Relaxed structures from a DFT study of a neutral Si atom on Ge's site in clean Ge(111)-2×2 with adatoms

They can include metastable forms and reference structures, such as a clean host or a free molecule. Learned potentials proposed many of the starting structures, and made any amorphous part.

A slab (Ge122H12Si), relaxed in r2SCAN+rVV10 with the first 36 atoms held:
135
Lattice="13.8573 0 0 6.9286 12.0007 0 0 0 30" pbc="T T F"
H 4.619 0 6
H 11.548 0 6
H 1.155 2 6
H 8.083 2 6
H 4.619 4 6
H 11.548 4 6
H 8.083 6 6
H 15.012 6 6
H 4.619 8.001 6
H 11.548 8.001 6
H 8.083 10.001 6
H 15.012 10.001 6
Ge 4.619 0 7.54
Ge 11.548 0 7.54
Ge 1.155 2 7.54
Ge 8.083 2 7.54
Ge 4.619 4 7.54
Ge 11.548 4 7.54
Ge 8.083 6 7.54
Ge 15.012 6 7.54
Ge 4.619 8.001 7.54
Ge 11.548 8.001 7.54
Ge 8.083 10.001 7.54
Ge 15.012 10.001 7.54
Ge 0 0 8.357
Ge 6.929 0 8.357
Ge 3.464 2 8.357
Ge 10.393 2 8.357
Ge 6.929 4 8.357
Ge 13.857 4 8.357
Ge 3.464 6 8.357
Ge 10.393 6 8.357
Ge 6.929 8.001 8.357
Ge 13.857 8.001 8.357
Ge 10.393 10.001 8.357
Ge 17.322 10.001 8.357
Ge 0.004 0.009 10.791
Ge 3.454 2.001 10.791
Ge 10.393 2.001 10.804
Ge 6.933 4.009 10.791
Ge 13.863 3.993 10.792
Ge 3.464 6.001 10.804
Ge 10.383 6.001 10.791
Ge 6.933 7.993 10.791
Ge 13.862 8.009 10.791
Ge 10.392 10 10.805
Ge 17.311 10.002 10.792
Ge 13.861 11.993 10.791
Ge 2.309 0.001 11.627
Ge 9.236 0 11.63
Ge 5.774 2 11.559
Ge 12.705 2 11.627
Ge 2.31 3.999 11.63
Ge 9.238 4.002 11.626
Ge 5.776 6.001 11.626
Ge 12.703 6 11.56
Ge 9.236 7.997 11.63
Ge 16.166 8.002 11.627
Ge 5.774 10.001 11.56
Ge 12.704 10 11.627
Ge 5.774 2 13.983
Ge 12.703 6 13.985
Ge 5.774 10.001 13.985
Ge 2.304 0.008 14.083
Ge 12.712 2.001 14.084
Ge 2.308 3.992 14.088
Ge 9.233 4.009 14.082
Ge 5.784 6 14.083
Ge 9.232 7.99 14.089
Ge 16.163 8.009 14.083
Ge 12.711 10 14.084
Ge 16.161 11.995 14.088
Ge 4.635 0.027 14.853
Ge 1.155 1.999 14.943
Ge 8.049 2.003 14.858
Ge 4.64 3.971 14.858
Ge 11.564 4.028 14.854
Ge 8.082 5.996 14.948
Ge 14.981 6 14.855
Ge 4.636 8.027 14.854
Ge 11.564 7.971 14.856
Ge 8.051 10 14.856
Ge 15.012 10 14.944
Ge 18.493 11.972 14.855
Ge 4.661 0.075 17.306
Ge 7.978 2.029 17.315
Ge 4.696 3.923 17.315
Ge 11.591 4.077 17.308
Ge 14.93 6 17.308
Ge 11.588 7.919 17.309
Ge 18.519 8.078 17.308
Ge 7.993 9.996 17.309
Ge 18.516 11.929 17.308
Ge 1.159 2.002 17.417
Ge 8.064 5.969 17.426
Ge 15.01 10.007 17.418
Ge 10.383 2.004 17.728
Ge 3.476 5.992 17.729
Ge 10.393 9.997 17.732
Si 6.93 4.003 18.241
Ge 0.003 0.006 18.27
Ge 6.93 0.004 18.264
Ge 3.467 2.003 18.265
Ge 13.861 3.996 18.268
Ge 10.378 5.994 18.267
Ge 6.931 7.985 18.267
Ge 13.862 8.006 18.27
Ge 17.315 10.001 18.269
Ge 10.4 2.015 20.12
Ge 17.306 6.027 20.12
Ge 10.388 10.019 20.125
Ge 6.842 3.867 20.69
Ge 6.842 0.155 20.764
Ge 3.635 2.011 20.764
Ge 13.773 4.153 20.77
Ge 10.561 6.011 20.767
Ge 13.768 7.864 20.773
Ge 6.843 8.153 20.767
Ge 17.49 10.012 20.771
Ge 20.698 11.863 20.773
Ge 9.29 0.102 21.283
Ge 12.594 2.008 21.292
Ge 9.282 3.92 21.27
Ge 16.222 4.1 21.283
Ge 5.668 6.002 21.265
Ge 16.217 7.921 21.297
Ge 9.292 8.101 21.286
Ge 12.594 10.01 21.289
Ge 9.29 11.922 21.294
Ge 5.789 2.032 21.999
Ge 12.701 6.005 22.027
Ge 5.775 10.004 22.026
Ge 10.374 2.012 22.714
Ge 3.478 5.994 22.714
Ge 10.392 10.007 22.721

A slab (Ge122H12Si), relaxed in r2SCAN+rVV10 with the first 36 atoms held:
135
Lattice="13.8573 0 0 6.9286 12.0007 0 0 0 30" pbc="T T F"
H 4.619 0 6
H 11.548 0 6
H 1.155 2 6
H 8.083 2 6
H 4.619 4 6
H 11.548 4 6
H 8.083 6 6
H 15.012 6 6
H 4.619 8.001 6
H 11.548 8.001 6
H 8.083 10.001 6
H 15.012 10.001 6
Ge 4.619 0 7.54
Ge 11.548 0 7.54
Ge 1.155 2 7.54
Ge 8.083 2 7.54
Ge 4.619 4 7.54
Ge 11.548 4 7.54
Ge 8.083 6 7.54
Ge 15.012 6 7.54
Ge 4.619 8.001 7.54
Ge 11.548 8.001 7.54
Ge 8.083 10.001 7.54
Ge 15.012 10.001 7.54
Ge 0 0 8.357
Ge 6.929 0 8.357
Ge 3.464 2 8.357
Ge 10.393 2 8.357
Ge 6.929 4 8.357
Ge 13.857 4 8.357
Ge 3.464 6 8.357
Ge 10.393 6 8.357
Ge 6.929 8.001 8.357
Ge 13.857 8.001 8.357
Ge 10.393 10.001 8.357
Ge 17.322 10.001 8.357
Ge 0.004 0.009 10.79
Ge 3.454 2.001 10.79
Ge 10.39 2.005 10.807
Ge 6.938 4.009 10.794
Ge 13.861 3.993 10.79
Ge 3.464 6.001 10.803
Ge 10.381 5.997 10.794
Ge 6.933 7.992 10.79
Ge 13.861 8.01 10.79
Ge 10.393 10.001 10.803
Ge 17.312 10.001 10.79
Ge 13.862 11.994 10.79
Ge 2.309 0.001 11.625
Ge 9.238 -0.001 11.625
Ge 5.774 2.001 11.558
Ge 12.703 2 11.625
Ge 2.308 3.999 11.625
Ge 5.776 5.999 11.625
Ge 12.701 6.001 11.558
Ge 9.238 7.998 11.625
Ge 16.166 8.002 11.625
Ge 5.774 10 11.558
Ge 12.705 10.001 11.625
Ge 9.237 4.002 11.658
Ge 5.783 2.005 13.982
Ge 12.694 5.995 13.982
Ge 5.775 9.999 13.982
Ge 2.305 0.008 14.081
Ge 9.234 0.002 14.081
Ge 12.702 2.005 14.081
Ge 2.304 3.992 14.082
Si 9.234 4.008 14.075
Ge 5.792 5.994 14.081
Ge 9.235 7.982 14.081
Ge 16.162 8.009 14.081
Ge 12.712 10.002 14.082
Ge 8.071 2.033 14.836
Ge 11.525 4.027 14.836
Ge 4.64 0.032 14.851
Ge 15.006 2.001 14.94
Ge 4.635 3.971 14.851
Ge 8.104 5.966 14.924
Ge 14.974 5.998 14.851
Ge 4.64 8.023 14.851
Ge 11.565 7.972 14.851
Ge 8.054 9.993 14.851
Ge 15.014 10.006 14.94
Ge 18.494 11.971 14.85
Ge 4.662 0.078 17.303
Ge 7.998 2.007 17.294
Ge 4.664 3.923 17.304
Ge 11.584 4.077 17.294
Ge 14.923 6.002 17.303
Ge 11.592 7.923 17.304
Ge 4.663 8.076 17.304
Ge 7.996 10.001 17.304
Ge 18.521 11.924 17.303
Ge 15.01 2.001 17.413
Ge 8.086 5.995 17.403
Ge 15.012 10.002 17.413
Ge 10.394 1.998 17.728
Ge 3.465 5.998 17.726
Ge 10.395 9.999 17.727
Ge 0.003 0.004 18.264
Ge 6.933 0 18.256
Ge 3.458 2.001 18.264
Ge 6.933 4.005 18.264
Ge 13.855 3.996 18.256
Ge 10.386 5.998 18.264
Ge 6.934 7.991 18.256
Ge 13.86 8.007 18.264
Ge 17.316 10 18.264
Ge 10.385 2.014 20.121
Ge 17.314 6.014 20.12
Ge 10.385 10.014 20.12
Ge 6.844 0.152 20.759
Ge 3.631 2.008 20.765
Ge 6.839 3.859 20.765
Ge 13.768 4.15 20.759
Ge 10.56 6.008 20.765
Ge 13.767 7.861 20.765
Ge 6.844 8.146 20.759
Ge 17.489 10.008 20.764
Ge 20.696 11.86 20.765
Ge 9.29 0.097 21.283
Ge 12.592 2.004 21.283
Ge 9.287 3.917 21.29
Ge 16.216 4.097 21.281
Ge 5.664 6.003 21.283
Ge 16.215 7.917 21.289
Ge 9.291 8.097 21.283
Ge 12.594 10.006 21.281
Ge 9.287 11.917 21.289
Ge 5.773 2.001 22.02
Ge 12.702 6.002 22.02
Ge 5.775 9.999 22.018
Ge 10.391 2.003 22.716
Ge 17.318 6.003 22.715
Ge 10.393 10.005 22.716

A slab (Ge122H12Si), relaxed in r2SCAN+rVV10 with the first 36 atoms held:
135
Lattice="13.8573 0 0 6.9286 12.0007 0 0 0 30" pbc="T T F"
H 4.619 0 6
H 11.548 0 6
H 1.155 2 6
H 8.083 2 6
H 4.619 4 6
H 11.548 4 6
H 8.083 6 6
H 15.012 6 6
H 4.619 8.001 6
H 11.548 8.001 6
H 8.083 10.001 6
H 15.012 10.001 6
Ge 4.619 0 7.54
Ge 11.548 0 7.54
Ge 1.155 2 7.54
Ge 8.083 2 7.54
Ge 4.619 4 7.54
Ge 11.548 4 7.54
Ge 8.083 6 7.54
Ge 15.012 6 7.54
Ge 4.619 8.001 7.54
Ge 11.548 8.001 7.54
Ge 8.083 10.001 7.54
Ge 15.012 10.001 7.54
Ge 0 0 8.357
Ge 6.929 0 8.357
Ge 3.464 2 8.357
Ge 10.393 2 8.357
Ge 6.929 4 8.357
Ge 13.857 4 8.357
Ge 3.464 6 8.357
Ge 10.393 6 8.357
Ge 6.929 8.001 8.357
Ge 13.857 8.001 8.357
Ge 10.393 10.001 8.357
Ge 17.322 10.001 8.357
Ge 0.004 0.009 10.79
Ge 3.46 2.001 10.794
Ge 10.392 2.001 10.804
Ge 6.93 4.004 10.794
Ge 13.861 3.993 10.79
Ge 3.465 6 10.804
Ge 10.383 6.001 10.79
Ge 6.933 7.993 10.79
Ge 13.862 8.009 10.79
Ge 10.393 10.002 10.804
Ge 17.312 10.001 10.79
Ge 13.859 11.998 10.794
Ge 2.309 0.003 11.624
Ge 5.774 2 11.597
Ge 12.703 2 11.625
Ge 2.309 3.997 11.624
Ge 9.236 4.002 11.624
Ge 5.777 6 11.624
Ge 12.703 6 11.558
Ge 9.238 8 11.625
Ge 16.167 8.001 11.625
Ge 5.774 10.001 11.558
Ge 12.706 10.001 11.624
Ge 16.164 11.998 11.624
Si 5.774 2 13.983
Ge 12.703 6 13.982
Ge 5.774 10 13.982
Ge 2.313 0.013 14.079
Ge 12.711 2 14.081
Ge 2.313 3.987 14.08
Ge 9.225 4.004 14.079
Ge 5.784 5.99 14.08
Ge 9.234 7.993 14.081
Ge 16.163 8.007 14.081
Ge 12.712 10.011 14.08
Ge 16.153 11.997 14.08
Ge 4.654 0.058 14.836
Ge 8.015 1.999 14.835
Ge 4.654 3.94 14.835
Ge 1.155 1.999 14.94
Ge 11.558 4.026 14.85
Ge 8.084 6 14.94
Ge 14.984 5.995 14.85
Ge 4.638 8.022 14.85
Ge 11.566 7.978 14.85
Ge 8.056 10.005 14.85
Ge 15.013 9.999 14.94
Ge 18.487 11.974 14.85
Ge 4.665 0.081 17.293
Ge 7.99 2.001 17.293
Ge 4.666 3.919 17.293
Ge 11.59 4.077 17.304
Ge 14.925 6 17.303
Ge 11.592 7.925 17.303
Ge 4.663 8.076 17.303
Ge 7.996 10.002 17.303
Ge 18.519 11.924 17.303
Ge 1.155 2.001 17.413
Ge 8.083 6 17.413
Ge 15.011 10.002 17.413
Ge 10.389 1.998 17.721
Ge 3.468 5.995 17.72
Ge 10.396 10.003 17.721
Ge 0.003 0.005 18.263
Ge 3.46 2 18.262
Ge 6.931 4.003 18.261
Ge 13.859 3.995 18.263
Ge 10.387 6.001 18.263
Ge 6.932 7.996 18.262
Ge 13.861 8.005 18.263
Ge 17.316 9.999 18.263
Ge 13.859 11.997 18.261
Ge 10.384 2.014 20.115
Ge 17.314 6.013 20.115
Ge 10.386 10.016 20.115
Ge 6.842 0.151 20.762
Ge 3.632 2.008 20.762
Ge 6.838 3.859 20.762
Ge 13.77 4.15 20.764
Ge 10.56 6.009 20.764
Ge 13.767 7.86 20.764
Ge 6.843 8.151 20.764
Ge 17.489 10.008 20.764
Ge 20.695 11.86 20.764
Ge 9.289 0.097 21.281
Ge 12.59 2.004 21.28
Ge 9.286 3.917 21.285
Ge 16.219 4.097 21.281
Ge 5.664 6.004 21.281
Ge 16.216 7.916 21.284
Ge 9.291 8.1 21.28
Ge 12.593 10.005 21.281
Ge 9.287 11.918 21.286
Ge 5.773 2.003 22.021
Ge 12.701 6.003 22.022
Ge 19.63 10.003 22.022
Ge 10.388 2.004 22.711
Ge 17.321 6.002 22.711
Ge 10.392 10.007 22.711
